Relaxed crystal structures

Pb4PtZr3O12 (R3c), relaxed in r2SCAN:
{"group": "R3c", "cell": {"a": 11.629, "c": 14.267}, "sites": [["Pb", "6a", 0, 0, 0.282], ["Pb", "18b", 0.5084, 0.0133, 0.2412], ["Pt", "6a", 0, 0, 0.0087], ["Zr", "18b", 0.5064, 0.011, 0.0024], ["O", "18b", 0.7747, 0.0102, 0.2708], ["O", "18b", 0.2763, 0.0088, 0.269], ["O", "18b", 0.7716, 0.4897, 0.2558], ["O", "18b", 0.2723, 0.5024, 0.2545]]}

Pb4PtTi3O12 (R3c), relaxed in r2SCAN:
{"group": "R3c", "cell": {"a": 11.173, "c": 13.835}, "sites": [["Pb", "6a", 0, 0, 0.277], ["Pb", "18b", 0.4966, -0.0072, 0.2884], ["Pt", "6a", 0, 0, 0.0165], ["Ti", "18b", 0.501, 0.0017, 0.0286], ["O", "18b", 0.7547, -0.0018, 0.2626], ["O", "18b", 0.2529, -0.0015, 0.2627], ["O", "18b", 0.7554, 0.5002, 0.2629], ["O", "18b", 0.2537, 0.4961, 0.2647]]}

Pb4PtTi3O12 (I4mm), relaxed in r2SCAN:
{"group": "I4mm", "cell": {"a": 7.816, "c": 8.335}, "sites": [["Pb", "8c", 0.2353, 0.2353, 0.303], ["Pt", "2a", 0, 0, 0.0081], ["Ti", "2a", 0, 0, 0.5502], ["Ti", "4b", 0, 0.5, 0.0388], ["O", "2a", 0, 0, 0.2457], ["O", "2a", 0, 0, 0.7624], ["O", "4b", 0, 0.5, 0.2519], ["O", "8d", 0.2561, 0, 0.0023], ["O", "8d", 0.2457, 0, 0.4999]]}

Pb3Ta2Nb2O13 (Pmma), relaxed in r2SCAN:
{"group": "Pmma", "cell": {"a": 7.48, "b": 7.472, "c": 10.58}, "sites": [["Pb", "2a", 0, 0, 0], ["Pb", "4k", 0.25, 0.2527, 0.2647], ["Ta", "2c", 0, 0, 0.5], ["Ta", "2b", 0, 0.5, 0], ["Nb", "4k", 0.25, 0.2517, 0.7468], ["O", "2e", 0.25, 0, 0.157], ["O", "2e", 0.25, 0, 0.4356], ["O", "2e", 0.25, 0, 0.8203], ["O", "2f", 0.25, 0.5, 0.6987], ["O", "2f", 0.25, 0.5, 0.0613], ["O", "8l", 0.061, 0.1829, 0.6273], ["O", "8l", 0.057, 0.3096, 0.875]]}

Pb3Ta2Nb2O13 (Cm), relaxed in r2SCAN:
{"group": "Cm", "cell": {"a": 12.992, "b": 7.49, "c": 7.488, "beta": 125.12}, "sites": [["Pb", "2a", 0.4988, 0, 0.005], ["Pb", "4b", 0.2564, 0.2468, 0.008], ["Ta", "2a", 0.0122, 0, 0.0364], ["Ta", "2a", 0.0196, 0, 0.54], ["Nb", "4b", 0.265, 0.2516, 0.5304], ["O", "2a", 0.3293, 0, 0.6189], ["O", "4b", 0.1454, 0.1846, 0.6187], ["O", "2a", 0.9559, 0, 0.2346], ["O", "4b", 0.1412, 0.185, 0.2334], ["O", "2a", 0.7104, 0, 0.4919], ["O", "4b", 0.8915, 0.1818, 0.4886], ["O", "2a", 0.0829, 0, 0.8648], ["O", "4b", 0.8932, 0.1919, 0.8683], ["O", "2a", 0.3643, 0, 0.0912]]}
